Relaxed point defects in KRbCu2Se2 (P-3m1)

Each is one defect in a periodic cell, named by the atoms that it adds and removes. Nearby atoms may have rearranged, and its site needn't be the most stable one. Unless it was free, the lattice is the bulk crystal's, which may come from another functional.

One Se vacancy (Cu18K9Rb9Se17, charge +2), relaxed in r2SCAN:
53
Lattice="6.254 -3.6107 -9.9957 0 7.2215 -9.9957 6.254 3.6107 9.9957" pbc="T T T"
K 6.257 3.626 -19.905
Rb 6.255 3.611 -14.972
Se 6.254 -1.204 -12.395
Cu 6.254 1.14 -12.39
Se 4.194 2.306 -12.401
Se 8.314 2.303 -12.401
Cu 3.564 4.46 -12.415
Cu 8.961 4.453 -12.422
Se 2.014 6.088 -12.406
Se 10.5 6.09 -12.407
K 6.257 3.552 -10.011
K 4.183 -0.009 -9.91
K 8.328 -0.011 -9.908
Se 4.176 4.815 -7.705
Se 8.338 4.815 -7.699
Cu 6.257 6.025 -7.731
Cu 4.18 2.414 -7.598
Cu 8.33 2.412 -7.594
Cu 2.088 6.018 -7.582
Cu 10.422 6.02 -7.585
Cu 6.255 -1.194 -7.531
Se 6.256 1.207 -7.548
Rb 6.253 3.705 -5.138
Rb 4.255 7.173 -5.143
Rb 8.255 7.176 -5.141
Rb 4.164 0.005 -4.99
Rb 8.339 0.004 -4.981
Rb 2.108 3.618 -5.05
Rb 10.405 3.619 -5.047
Cu 2.039 1.234 -2.401
Cu 10.475 1.234 -2.403
Cu 6.259 1.891 -2.417
Se 4.08 2.433 -2.407
Se 8.436 2.436 -2.406
Cu 4.2 4.826 -2.416
Cu 8.306 4.828 -2.416
Se 6.251 6.018 -2.414
Cu 6.252 8.39 -2.416
K 4.113 0.029 -0.01
K 8.392 0.025 -0.016
K 6.247 3.709 0.127
K 4.256 7.167 0.128
K 8.246 7.171 0.125
Se 6.257 1.211 2.288
Cu 4.159 2.399 2.401
Cu 8.351 2.399 2.393
Se 8.354 4.805 2.448
Se 2.08 1.199 2.46
Se 10.434 1.2 2.45
Se 4.158 4.803 2.462
Cu 6.254 6.009 2.476
Se 6.256 8.427 2.468
Rb 6.257 3.591 4.938

One Se vacancy (Cu18K9Rb9Se17, charge -2), relaxed in r2SCAN:
53
Lattice="6.254 -3.6107 -9.9957 0 7.2215 -9.9957 6.254 3.6107 9.9957" pbc="T T T"
Rb 6.433 3.286 -15.272
Cu 5.511 4.755 -12.834
Cu 7.92 4.94 -12.554
Se 4.249 2.572 -12.451
Se 6.171 -1.129 -12.4
Cu 6.222 1.27 -12.375
Se 10.235 6.036 -12.436
Se 1.93 6.122 -12.387
Se 8.295 2.479 -12.348
K 2.148 3.678 -10.142
K 10.318 3.657 -10.061
K 8.299 0.025 -10.034
K 4.141 0.078 -10.016
K 6.278 3.731 -9.941
Cu 2.092 6.009 -7.754
Cu 6.259 -1.181 -7.567
Se 6.235 1.23 -7.564
Cu 4.144 2.447 -7.551
Cu 8.329 2.434 -7.559
Cu 10.426 6.014 -7.577
Se 4.171 4.844 -7.541
Se 8.335 4.841 -7.461
Cu 6.256 6.097 -7.538
Rb 2.026 3.632 -4.99
Rb 10.412 3.651 -4.961
Rb 4.079 7.262 -4.959
Rb 8.203 0.023 -4.927
Rb 6.226 3.591 -4.88
Rb 8.421 7.337 -4.862
Rb 4.252 -0.053 -4.778
Se 4.047 2.47 -2.459
Cu 10.359 1.229 -2.423
Cu 1.985 1.282 -2.436
Se 8.35 2.486 -2.406
Cu 4.129 4.858 -2.418
Cu 8.38 4.884 -2.421
Se 6.22 6.077 -2.412
Cu 6.131 8.507 -2.421
Cu 6.469 -0.519 -1.901
K 4.108 0.013 -0.091
K 12.422 0.06 -0.063
K 6.225 3.402 -0.14
K 8.505 0.145 0.164
Se 6.247 8.38 2.184
Se 2.089 1.215 2.288
Cu 6.22 5.986 2.303
Cu 4.163 2.407 2.408
Se 4.138 4.813 2.378
Se 8.331 4.843 2.421
Se 10.445 1.23 2.49
Se 6.26 1.256 2.547
Cu 8.35 2.46 2.526
Rb 6.193 3.684 5.035

One Se vacancy (Cu18K9Rb9Se17, charge +1, atomic moments summing to 0.4 μB), relaxed in r2SCAN:
53
Lattice="6.254 -3.6107 -9.9957 0 7.2215 -9.9957 6.254 3.6107 9.9957" pbc="T T T"
K 6.254 3.617 -19.934
Rb 6.251 3.64 -14.936
Se 6.26 -1.201 -12.401
Cu 6.28 1.166 -12.407
Se 4.188 2.319 -12.401
Se 8.345 2.342 -12.401
Cu 3.741 4.553 -12.409
Cu 8.686 4.612 -12.408
Se 10.482 6.045 -12.406
Se 2.036 6.064 -12.407
K 6.254 3.614 -10.051
K 4.182 -0.012 -9.944
K 8.332 -0.007 -9.937
Se 4.177 4.817 -7.657
Se 8.335 4.816 -7.655
Cu 6.254 6.031 -7.673
Cu 6.256 -1.192 -7.551
Se 6.256 1.211 -7.57
Cu 4.18 2.414 -7.599
Cu 8.329 2.413 -7.595
Cu 2.089 6.02 -7.582
Cu 10.419 6.021 -7.585
Rb 6.254 3.677 -5.098
Rb 4.209 7.197 -5.07
Rb 8.283 7.189 -5.094
Rb 4.198 -0.017 -4.957
Rb 2.095 3.614 -5.036
Rb 10.418 3.612 -5.037
Rb 8.312 -0.013 -4.944
Cu 2.053 1.222 -2.4
Cu 10.48 1.198 -2.408
Cu 6.268 1.718 -2.417
Se 4.107 2.421 -2.407
Se 8.429 2.423 -2.407
Cu 4.201 4.808 -2.405
Cu 8.312 4.817 -2.41
Se 6.255 6.012 -2.409
Cu 6.266 8.394 -2.415
K 8.33 -0.012 -0.054
K 4.174 -0.01 -0.044
K 6.253 3.676 0.093
K 4.213 7.197 0.069
K 8.283 7.187 0.086
Se 6.255 1.214 2.335
Se 2.08 1.198 2.435
Se 10.432 1.199 2.429
Cu 4.156 2.399 2.401
Cu 8.352 2.398 2.392
Se 4.16 4.806 2.44
Se 8.352 4.806 2.435
Cu 6.253 6.014 2.447
Se 6.255 8.428 2.445
Rb 6.254 3.599 4.952

One Se vacancy (Cu18K9Rb9Se17, charge -1, atomic moments summing to 0.5 μB), relaxed in r2SCAN:
53
Lattice="6.254 -3.6107 -9.9957 0 7.2215 -9.9957 6.254 3.6107 9.9957" pbc="T T T"
Rb 6.378 3.425 -15.244
Cu 5.5 4.617 -12.601
Cu 8.011 4.893 -12.488
Se 6.167 -1.129 -12.404
Cu 6.237 1.251 -12.416
Se 8.302 2.48 -12.38
Se 4.252 2.565 -12.439
Se 10.229 6.047 -12.418
Se 1.933 6.122 -12.404
K 2.141 3.706 -10.115
K 8.3 0.026 -10.023
K 4.149 0.077 -10.015
K 10.359 3.654 -10.034
K 6.3 3.627 -9.849
Cu 2.091 6.022 -7.695
Cu 6.254 -1.175 -7.56
Cu 8.337 2.436 -7.551
Se 4.172 4.84 -7.569
Cu 10.416 6.037 -7.591
Cu 6.246 6.071 -7.562
Se 6.237 1.228 -7.532
Cu 4.146 2.434 -7.549
Se 8.328 4.848 -7.504
Rb 8.279 0.056 -4.981
Rb 2.036 3.629 -5.001
Rb 10.415 3.668 -4.979
Rb 4.12 7.259 -4.985
Rb 6.214 3.579 -4.886
Rb 8.381 7.334 -4.897
Rb 4.206 -0.065 -4.804
Cu 10.361 1.245 -2.407
Cu 1.98 1.282 -2.425
Se 4.049 2.455 -2.435
Se 8.343 2.495 -2.407
Cu 4.137 4.84 -2.408
Cu 8.345 4.883 -2.408
Se 6.217 6.09 -2.404
Cu 6.136 8.512 -2.418
Cu 6.483 -0.545 -2.146
K 4.123 0.01 -0.107
K 6.22 3.482 -0.128
K 12.43 0.066 -0.044
K 8.423 0.131 0.116
Se 2.084 1.221 2.331
Cu 6.244 6.014 2.347
Se 6.246 8.413 2.268
Cu 4.156 2.422 2.389
Se 4.157 4.827 2.377
Se 8.33 4.832 2.408
Se 6.242 1.242 2.469
Se 10.427 1.24 2.466
Cu 8.327 2.444 2.464
Rb 6.182 3.676 5.012

One interstitial Se atom (Cu18K9Rb9Se19, charge -2), loosely relaxed in r2SCAN:
55
Lattice="6.254 -3.6107 -9.9957 0 7.2215 -9.9957 6.254 3.6107 9.9957" pbc="T T T"
Se 8.344 4.818 -16.082
Rb 5.926 3.418 -14.917
Cu 8.353 4.828 -12.774
Se 6.263 -1.187 -12.548
Se 8.352 2.438 -12.526
Se 2.1 6.027 -12.547
Se 6.282 6.026 -12.512
Se 10.422 6.024 -12.532
Cu 6.254 1.191 -12.446
Cu 4.158 4.833 -12.437
Se 4.166 2.414 -12.289
K 8.342 0.392 -10.139
K 6.307 3.639 -10.054
K 10.408 3.632 -10.058
K 4.523 7.045 -10.115
K 12.203 7.046 -10.128
K 8.355 7.189 -10.052
K 4.301 -0.056 -9.958
K 2.106 3.755 -9.953
Cu 2.097 6.514 -7.657
Cu 6.67 -1.42 -7.642
Se 6.299 1.174 -7.628
Cu 4.218 2.431 -7.638
Cu 8.36 2.413 -7.623
Se 8.372 4.809 -7.607
Se 4.191 4.852 -7.623
Cu 6.298 6.012 -7.611
Cu 10.448 6.012 -7.623
Rb 4.225 -0.006 -5.078
Rb 2.111 3.658 -5.079
Rb 6.277 3.619 -5.028
Rb 10.436 3.617 -5.028
Rb 8.361 7.226 -5.033
Rb 8.352 0.428 -4.916
Rb 4.533 7.039 -4.933
Se 4.189 2.423 -2.55
Cu 6.255 1.242 -2.434
Cu 10.451 1.24 -2.444
Cu 4.2 4.805 -2.444
Cu 6.294 8.437 -2.447
Se 8.351 2.447 -2.289
Cu 8.36 4.827 -2.312
Se 6.295 6.016 -2.3
Cu 2.113 1.208 -1.878
K 6.154 3.549 0.044
Se 2.1 1.215 0.675
Se 8.361 4.819 2.344
Se 6.256 1.199 2.372
Se 10.494 1.201 2.368
Cu 3.714 2.221 2.352
Cu 8.371 2.38 2.352
Se 4.168 4.774 2.366
Cu 6.242 6.04 2.367
Se 6.3 8.459 2.37
Rb 6.244 3.601 4.912

One interstitial Se atom (Cu18K9Rb9Se19, charge -1, atomic moments summing to 0.8 μB), loosely relaxed in r2SCAN:
55
Lattice="6.254 -3.6107 -9.9957 0 7.2215 -9.9957 6.254 3.6107 9.9957" pbc="T T T"
Se 8.356 4.83 -16.289
Rb 5.969 3.444 -14.909
Cu 8.356 4.824 -12.614
Se 6.263 -1.188 -12.5
Se 8.352 2.441 -12.537
Se 2.1 6.024 -12.489
Se 6.288 6.018 -12.527
Se 10.42 6.019 -12.539
Cu 6.254 1.2 -12.434
Cu 4.166 4.819 -12.428
Se 4.165 2.409 -12.311
K 8.352 0.415 -10.139
K 4.538 7.031 -10.13
K 12.174 7.029 -10.135
K 4.268 -0.038 -9.965
K 6.296 3.632 -10.035
K 2.104 3.714 -9.961
K 8.359 7.205 -10.034
Cu 6.607 -1.381 -7.676
Cu 2.084 6.441 -7.681
Se 6.294 1.174 -7.628
Cu 4.208 2.428 -7.626
Cu 8.36 2.416 -7.608
Se 8.364 4.813 -7.6
Se 4.175 4.854 -7.626
Cu 6.286 6.015 -7.603
Cu 10.442 6.014 -7.61
Rb 4.212 -0.003 -5.062
Rb 2.11 3.646 -5.065
Rb 6.268 3.615 -5.026
Rb 10.447 3.616 -5.024
Rb 8.361 7.236 -5.028
Rb 8.357 0.37 -4.914
Rb 4.496 7.057 -4.922
Se 4.192 2.424 -2.491
Cu 6.266 1.235 -2.432
Cu 10.443 1.233 -2.44
Cu 4.202 4.814 -2.437
Cu 6.289 8.428 -2.44
Se 8.351 2.444 -2.319
Cu 8.357 4.825 -2.335
Se 6.293 6.016 -2.32
Cu 2.104 1.212 -2.021
K 6.194 3.574 0.035
K 4.168 7.241 -0.041
Se 2.103 1.217 0.706
Cu 3.816 2.248 2.301
Se 6.24 1.207 2.37
Se 10.49 1.207 2.369
Cu 8.361 2.388 2.368
Se 4.176 4.782 2.37
Se 8.359 4.818 2.365
Cu 6.253 6.04 2.376
Se 6.304 8.463 2.373
Rb 6.255 3.605 4.926

One interstitial Rb atom (Cu18K9Rb10Se18, charge +1), loosely relaxed in r2SCAN:
55
Lattice="6.254 -3.6107 -9.9957 0 7.2215 -9.9957 6.254 3.6107 9.9957" pbc="T T T"
Rb 6.23 3.595 -14.983
Cu 6.209 1.206 -12.454
Cu 4.144 4.776 -12.466
Se 6.239 -1.212 -12.388
Se 4.147 2.398 -12.384
Se 8.315 2.405 -12.389
Cu 8.334 4.816 -12.376
Se 2.064 6.014 -12.403
Se 6.235 6.005 -12.389
Se 10.408 6.016 -12.381
K 7.82 0.296 -9.981
K 6.244 3.604 -9.965
K 10.407 3.599 -9.996
K 4.155 6.589 -9.989
K 8.318 7.215 -9.991
K 12.497 7.215 -9.99
Se 8.327 4.803 -7.622
Cu 10.406 6.003 -7.598
Cu 6.232 -1.214 -7.534
Se 6.217 1.209 -7.471
Cu 4.148 2.388 -7.494
Cu 8.324 2.401 -7.548
Se 4.16 4.767 -7.462
Cu 2.066 5.997 -7.538
Cu 6.241 6.005 -7.546
Rb 4.151 -0.133 -5.043
Rb 10.405 3.602 -4.997
Rb 1.955 3.66 -5.041
Rb 6.356 3.666 -5.04
Rb 8.323 7.208 -4.999
Rb 8.286 0.017 -4.92
Rb 4.154 7.168 -4.92
Se 4.161 2.406 -2.975
Cu 2.102 1.216 -2.486
Cu 6.208 1.205 -2.484
Cu 4.146 4.773 -2.484
Cu 10.406 1.188 -2.381
Se 8.315 2.399 -2.384
Cu 8.332 4.817 -2.445
Se 6.23 6.014 -2.399
Cu 6.229 8.425 -2.382
K 10.402 3.592 0.033
K 6.682 3.874 0.01
K 8.312 7.209 0.031
Rb 4.103 2.339 0.097
Se 10.414 1.178 2.382
Cu 8.338 2.387 2.441
Cu 6.24 6.021 2.439
Se 6.232 8.42 2.375
Se 2.06 1.184 2.512
Se 6.237 1.199 2.474
Se 4.16 4.794 2.465
Se 8.337 4.807 2.499
Cu 4.152 2.397 2.871
Rb 6.275 3.627 5.063

One interstitial K atom (Cu18K10Rb9Se18, charge +1), loosely relaxed in r2SCAN:
55
Lattice="6.254 -3.6107 -9.9957 0 7.2215 -9.9957 6.254 3.6107 9.9957" pbc="T T T"
Rb 6.179 3.569 -14.949
Se 8.341 2.428 -12.479
Cu 8.333 4.814 -12.451
Se 6.267 6.015 -12.475
Se 10.4 6.007 -12.484
Se 6.256 -1.206 -12.42
Cu 6.25 1.207 -12.418
Se 4.16 2.405 -12.368
Cu 4.165 4.81 -12.414
Se 2.079 6.03 -12.415
K 4.167 -0.002 -9.986
K 8.349 0.508 -9.976
K 2.082 3.604 -9.982
K 6.247 3.607 -10.009
K 4.594 6.977 -9.982
K 12.073 6.956 -9.981
Cu 6.276 -1.202 -7.554
Se 6.261 1.213 -7.589
Cu 4.17 2.404 -7.6
Se 4.187 4.808 -7.588
Se 8.342 4.814 -7.584
Cu 8.348 2.439 -7.53
Cu 2.1 6.027 -7.55
Cu 6.286 6.008 -7.536
Cu 10.404 6.005 -7.534
Rb 4.209 -0.024 -5.049
Rb 8.334 0.083 -4.96
Rb 6.247 3.607 -4.98
Rb 10.424 3.609 -4.979
Rb 2.088 3.655 -5.048
Rb 4.242 7.175 -4.961
Rb 8.336 7.222 -4.98
Cu 2.073 1.199 -2.821
Cu 6.255 1.219 -2.422
Cu 10.411 1.207 -2.436
Se 4.147 2.399 -2.416
Se 8.334 2.416 -2.375
Cu 4.183 4.811 -2.422
Cu 8.332 4.811 -2.38
Se 6.257 6.015 -2.367
Cu 6.251 8.413 -2.436
K 2.07 1.213 -0.148
K 8.336 0.002 -0.014
K 6.258 3.611 0.015
K 4.17 7.219 -0.011
Se 6.258 1.206 2.405
Se 10.433 1.201 2.409
Cu 4.146 2.39 2.438
Cu 8.349 2.405 2.395
Se 4.177 4.81 2.416
Se 8.338 4.809 2.405
Cu 6.259 6.022 2.401
Se 6.258 8.425 2.422
Se 2.082 1.193 2.821
Rb 6.214 3.585 4.942

Se in place of one Rb atom (Cu18K9Rb8Se19, charge -1), loosely relaxed in r2SCAN:
54
Lattice="6.254 -3.6107 -9.9957 0 7.2215 -9.9957 6.254 3.6107 9.9957" pbc="T T T"
Se 5.723 2.498 -15.085
Cu 6.157 1.476 -12.876
Se 6.242 -1.094 -12.454
Cu 4.206 4.832 -12.364
Cu 8.339 4.802 -12.371
Se 10.434 6.037 -12.432
Se 2.093 6.056 -12.408
Se 8.357 2.422 -12.253
Se 6.272 6.023 -12.29
Se 4.078 2.455 -12.208
K 4.229 0.026 -10.015
K 8.284 0.016 -10.03
K 2.104 3.644 -10
K 6.276 3.607 -9.965
K 10.426 3.677 -9.973
K 8.38 7.182 -9.961
Cu 6.251 -1.243 -7.634
Se 6.266 1.2 -7.556
Cu 4.183 2.417 -7.571
Cu 8.323 2.429 -7.583
Se 4.207 4.828 -7.579
Cu 2.111 6.052 -7.632
Se 8.424 4.845 -7.539
Cu 6.302 6.017 -7.532
Cu 10.672 6.055 -7.172
Rb 4.254 -0.158 -5.002
Rb 8.238 -0.181 -4.995
Rb 10.281 3.394 -4.986
Rb 6.25 3.631 -4.98
Rb 2.05 3.723 -5.016
Rb 3.986 7.213 -4.984
Rb 8.511 7.234 -4.965
Cu 6.248 1.187 -2.372
Cu 10.453 1.221 -2.398
Cu 2.053 1.254 -2.424
Se 4.168 2.416 -2.435
Cu 4.155 4.828 -2.37
Cu 8.311 4.793 -2.372
Se 6.248 6.033 -2.408
Cu 6.275 8.426 -2.429
Se 8.322 2.39 -2.35
K 4.189 0.007 0
K 12.503 0.027 -0.045
K 6.245 3.604 0.005
Se 6.358 8.382 2.243
Se 2.093 1.214 2.279
Se 10.417 1.225 2.253
Cu 4.158 2.394 2.377
Cu 8.346 2.401 2.377
Se 4.166 4.8 2.37
Se 8.354 4.821 2.399
Cu 6.249 6 2.396
Se 6.259 1.205 2.454
Rb 6.274 3.611 4.99

Se in place of one Rb atom (Cu18K9Rb8Se19, charge -3), relaxed in r2SCAN:
54
Lattice="6.254 -3.6107 -9.9957 0 7.2215 -9.9957 6.254 3.6107 9.9957" pbc="T T T"
Cu 5.635 3.36 -16.916
Se 6.981 3.684 -15.069
Cu 6.09 2.934 -13.112
Se 6.203 -1.345 -12.489
Cu 8.15 4.658 -12.453
Se 2.076 5.908 -12.519
Se 10.335 5.892 -12.465
Cu 4.224 4.715 -12.36
Se 4.046 2.353 -12.132
Se 6.202 6.034 -12.132
Se 8.37 2.339 -11.966
K 4.254 -0.066 -10.092
K 8.164 -0.063 -10.092
K 4.113 7.077 -9.997
K 10.319 3.681 -9.88
K 8.336 7.025 -9.939
K 6.189 3.516 -9.833
Cu 6.255 -1.404 -7.683
Se 6.182 1.079 -7.531
Cu 8.258 2.311 -7.504
Cu 4.11 2.358 -7.494
Se 8.218 4.699 -7.486
Se 4.04 4.771 -7.481
Cu 6.158 5.893 -7.493
Cu 1.87 6.137 -7.455
Rb 8.637 7.103 -5.107
Rb 4.314 -0.342 -5.017
Rb 8.224 -0.276 -5.03
Rb 6.174 3.507 -4.976
Rb 10.569 3.853 -4.995
Rb 4.076 7.159 -4.982
Rb 1.829 3.898 -4.84
Cu 2.036 1.099 -2.497
Cu 10.398 1.074 -2.483
Se 4.114 2.341 -2.452
Cu 6.214 8.346 -2.491
Se 8.321 2.322 -2.434
Cu 8.263 4.71 -2.414
Se 6.228 5.945 -2.445
Cu 6.212 1.184 -2.348
Cu 4.149 4.76 -2.317
K 6.211 10.713 -0.166
K 6.205 3.568 0.009
K 8.3 7.218 0.041
Se 2.158 1.235 1.956
Se 10.33 1.207 2.079
Se 6.209 8.335 2.166
Cu 4.197 2.379 2.32
Se 6.239 1.112 2.431
Cu 8.266 2.392 2.382
Cu 6.214 5.961 2.42
Se 4.129 4.767 2.462
Se 8.293 4.766 2.46
Rb 6.215 3.527 4.975

Se in place of one Rb atom (Cu18K9Rb8Se19, charge -2, atomic moments summing to 0.8 μB), relaxed in r2SCAN:
54
Lattice="6.254 -3.6107 -9.9957 0 7.2215 -9.9957 6.254 3.6107 9.9957" pbc="T T T"
Cu 5.644 3.306 -16.897
Se 7.053 3.635 -15.072
Cu 6.151 2.851 -13.111
Se 6.195 -1.348 -12.468
Cu 8.15 4.666 -12.499
Se 2.076 5.898 -12.503
Se 10.334 5.89 -12.457
Cu 4.243 4.706 -12.397
Se 4.051 2.357 -12.185
Se 6.199 6.035 -12.171
Se 8.355 2.34 -12.033
K 4.243 -0.059 -10.083
K 8.163 -0.051 -10.088
K 4.109 7.094 -10.009
K 10.319 3.681 -9.891
K 8.347 7.043 -9.936
K 6.181 3.533 -9.849
Cu 6.263 -1.392 -7.649
Se 6.184 1.096 -7.541
Cu 8.254 2.331 -7.52
Cu 4.103 2.373 -7.504
Se 8.203 4.713 -7.507
Se 4.02 4.787 -7.503
Cu 6.141 5.908 -7.527
Cu 1.84 6.161 -7.353
Rb 8.592 7.104 -5.11
Rb 4.272 -0.266 -5.01
Rb 8.231 -0.241 -5.031
Rb 6.173 3.516 -4.985
Rb 10.528 3.798 -4.999
Rb 4.14 7.168 -4.982
Rb 1.85 3.82 -4.848
Cu 2.023 1.083 -2.47
Cu 10.395 1.068 -2.466
Cu 6.219 8.347 -2.474
Cu 6.211 1.19 -2.356
Se 4.099 2.334 -2.433
Se 8.316 2.324 -2.427
Cu 8.26 4.71 -2.418
Se 6.22 5.946 -2.421
Cu 4.156 4.74 -2.349
K 6.212 10.714 -0.148
K 6.213 3.564 0.006
K 8.299 7.217 0.033
Se 2.162 1.245 2
Se 10.348 1.209 2.152
Se 6.212 8.324 2.202
Cu 4.207 2.395 2.322
Se 6.239 1.124 2.415
Cu 8.267 2.393 2.392
Se 4.123 4.778 2.427
Cu 6.213 5.952 2.42
Se 8.293 4.767 2.458
Rb 6.208 3.533 4.985

Se in place of one K atom (Cu18K8Rb9Se19, charge -1), loosely relaxed in r2SCAN:
54
Lattice="6.254 -3.6107 -9.9957 0 7.2215 -9.9957 6.254 3.6107 9.9957" pbc="T T T"
Rb 6.215 3.605 -14.937
Se 6.19 -1.144 -12.631
Se 2.106 5.931 -12.602
Se 10.411 6.007 -12.548
Cu 6.254 1.218 -12.424
Se 4.145 2.387 -12.379
Se 8.342 2.401 -12.396
Cu 4.182 4.794 -12.42
Cu 8.347 4.815 -12.439
Se 6.25 6.011 -12.352
K 6.251 3.58 -10.004
K 10.462 3.718 -10.02
K 2.023 3.764 -9.983
K 8.466 7.194 -10.004
K 4.08 7.205 -9.943
Cu 1.482 6.5 -7.972
Cu 6.37 -1.534 -7.937
Se 6.261 1.076 -7.651
Cu 4.232 2.388 -7.665
Cu 8.289 2.358 -7.619
Se 4.16 4.776 -7.637
Se 8.321 4.767 -7.6
Cu 6.223 5.959 -7.632
Cu 10.396 6.006 -7.565
Rb 2.115 3.627 -5.059
Rb 4.194 0.004 -5.026
Rb 6.211 3.56 -5.017
Rb 10.342 3.608 -5.02
Rb 4.237 7.086 -4.973
Rb 8.302 7.143 -5.012
Rb 8.272 0.111 -4.941
Cu 6.184 1.204 -2.363
Cu 10.43 1.19 -2.449
Se 4.069 2.343 -2.399
Se 8.3 2.391 -2.377
Cu 4.167 4.743 -2.39
Cu 8.32 4.798 -2.379
Se 6.233 5.992 -2.381
Cu 6.249 8.437 -2.441
Cu 1.808 1.054 -2.027
K 10.512 3.442 -0.021
K 2.119 3.616 -0.002
K 6.266 3.598 -0.005
Se 0.749 0.65 0.139
Se 8.369 4.802 2.339
Se 6.293 1.163 2.378
Cu 8.352 2.402 2.408
Se 4.189 4.832 2.398
Cu 6.293 6.001 2.387
Se 10.383 1.168 2.538
Cu 4.298 2.454 2.46
Se 6.186 8.38 2.501
Se 2.249 1.313 2.87
Rb 6.304 3.614 4.974

Se in place of one K atom (Cu18K8Rb9Se19, charge -3), relaxed in r2SCAN:
54
Lattice="6.254 -3.6107 -9.9957 0 7.2215 -9.9957 6.254 3.6107 9.9957" pbc="T T T"
Rb 6.25 3.607 -14.898
Se 6.298 -1.048 -13.132
Se 2.124 5.942 -12.605
Se 10.45 5.902 -12.608
Cu 6.261 1.228 -12.506
Se 8.359 2.418 -12.361
Cu 4.184 4.795 -12.401
Cu 8.325 4.821 -12.396
Se 4.148 2.388 -12.324
Se 6.243 6.034 -12.3
Se 6.626 -2.631 -10.078
K 6.279 3.573 -10.017
K 2.029 3.806 -9.902
K 3.713 7.201 -9.794
Cu 0.384 6.679 -8.391
Cu 6.33 -1.455 -7.766
Cu 4.285 2.33 -7.681
Se 4.28 4.712 -7.653
Se 8.375 4.8 -7.65
Cu 6.289 5.967 -7.688
Se 6.312 1.086 -7.595
Cu 8.329 2.392 -7.636
Cu 10.451 6.072 -7.526
Rb 2.278 3.722 -5.148
Rb 4.196 0.044 -4.975
Rb 6.238 3.553 -4.989
Rb 10.192 3.566 -4.986
Rb 4.255 7.035 -5.02
Rb 8.282 7.109 -4.982
Rb 8.379 0.131 -4.869
Cu 6.3 8.414 -2.457
Se 4.053 2.362 -2.355
Cu 6.153 1.229 -2.304
Se 8.224 2.424 -2.341
Cu 4.175 4.756 -2.341
Cu 8.308 4.794 -2.323
Se 6.239 5.997 -2.347
Cu 1.833 1.14 -2.237
Cu 11.55 0.664 -2.015
K 8.608 0.049 -0.082
K 10.578 3.362 -0.128
K 2.099 3.608 0.026
K 6.221 3.57 0.017
K 4.268 7.349 0.014
Se 6.268 1.152 2.313
Se 8.395 4.799 2.295
Cu 8.322 2.396 2.397
Se 4.196 4.807 2.379
Cu 6.295 5.945 2.384
Cu 4.191 2.394 2.513
Se 10.35 1.213 2.689
Se 6.168 8.322 2.687
Se 2.198 1.227 2.968
Rb 6.312 3.538 4.872

Se in place of one K atom (Cu18K8Rb9Se19, charge -2, atomic moments summing to 0.8 μB), loosely relaxed in r2SCAN:
54
Lattice="6.254 -3.6107 -9.9957 0 7.2215 -9.9957 6.254 3.6107 9.9957" pbc="T T T"
Rb 6.216 3.616 -14.885
Se 6.28 -1.064 -13.005
Se 2.113 5.945 -12.59
Se 10.441 5.9 -12.579
Cu 6.252 1.247 -12.474
Se 8.354 2.416 -12.386
Cu 4.177 4.795 -12.4
Cu 8.305 4.821 -12.393
Se 4.139 2.387 -12.339
Se 6.234 6.037 -12.312
Se 6.646 -2.668 -10.053
K 8.353 0.029 -9.996
K 6.271 3.579 -10.005
K 2.039 3.788 -9.91
K 3.844 7.177 -9.849
Cu 0.7 6.77 -8.21
Cu 6.298 -1.432 -7.802
Cu 4.277 2.333 -7.66
Cu 6.291 5.957 -7.672
Se 6.307 1.081 -7.604
Cu 8.32 2.4 -7.631
Se 4.272 4.714 -7.636
Se 8.385 4.803 -7.649
Cu 10.489 6.08 -7.57
Rb 2.234 3.707 -5.145
Rb 4.182 0.041 -4.98
Rb 6.247 3.55 -4.998
Rb 10.235 3.568 -4.994
Rb 4.23 7.047 -5.028
Rb 8.295 7.116 -4.995
Rb 8.369 0.103 -4.88
Cu 6.295 8.397 -2.461
Se 4.044 2.35 -2.364
Se 8.246 2.405 -2.362
Cu 4.173 4.747 -2.372
Cu 8.306 4.775 -2.35
Se 6.236 5.989 -2.371
Cu 6.165 1.237 -2.334
Cu 1.812 1.13 -2.167
Cu 11.495 0.676 -1.959
K 8.543 0.041 -0.069
K 10.527 3.392 -0.119
K 6.233 3.572 -0.001
K 4.25 7.317 0.001
Se 6.247 1.148 2.339
Se 8.389 4.797 2.314
Cu 8.296 2.398 2.403
Se 4.181 4.806 2.388
Cu 6.287 5.937 2.383
Cu 4.19 2.407 2.455
Se 10.341 1.213 2.641
Se 6.179 8.335 2.609
Se 2.165 1.221 2.887
Rb 6.308 3.546 4.891

Rb in place of one Se atom (Cu18K9Rb10Se17, charge +1), loosely relaxed in r2SCAN:
54
Lattice="6.254 -3.6107 -9.9957 0 7.2215 -9.9957 6.254 3.6107 9.9957" pbc="T T T"
K 6.251 3.614 -19.936
Rb 6.251 3.509 -14.988
Cu 3.585 4.371 -12.466
Cu 8.561 4.677 -12.473
Se 6.3 -1.229 -12.403
Cu 6.389 1.142 -12.408
Se 4.24 2.227 -12.377
Se 8.426 2.336 -12.399
Se 2.069 6.043 -12.416
Se 10.523 5.968 -12.407
Rb 5.887 6.288 -12.095
K 6.3 3.431 -9.972
K 4.225 -0.034 -9.939
K 8.337 0.002 -9.937
Cu 6.241 6.014 -7.8
Se 4.159 4.817 -7.69
Se 8.338 4.816 -7.661
Cu 4.173 2.414 -7.619
Cu 8.339 2.419 -7.589
Cu 2.064 6.014 -7.563
Cu 10.422 6.009 -7.575
Cu 6.247 -1.192 -7.506
Se 6.259 1.205 -7.547
Rb 6.252 3.731 -5.154
Rb 4.069 0.063 -5.102
Rb 8.246 7.17 -5.137
Rb 8.427 0.058 -5.008
Rb 2.103 3.619 -5.043
Rb 10.449 3.599 -5.038
Rb 4.191 7.211 -5.035
Cu 6.339 2.012 -2.472
Cu 10.552 1.106 -2.431
Cu 2.089 1.193 -2.422
Se 4.128 2.411 -2.418
Se 8.537 2.422 -2.388
Cu 4.254 4.789 -2.414
Cu 8.334 4.8 -2.407
Se 6.294 5.993 -2.417
Cu 6.317 8.364 -2.406
K 8.536 0.054 0.039
K 4.177 7.219 0.007
K 6.251 3.691 0.104
K 8.274 7.182 0.086
K 3.908 0.146 0.18
Se 6.247 1.203 2.305
Cu 4.154 2.417 2.425
Cu 8.341 2.399 2.379
Se 4.167 4.819 2.405
Se 8.336 4.815 2.388
Cu 6.245 6.025 2.414
Se 6.247 8.42 2.409
Se 2.058 1.213 2.499
Se 10.433 1.199 2.454
Rb 6.258 3.591 4.946
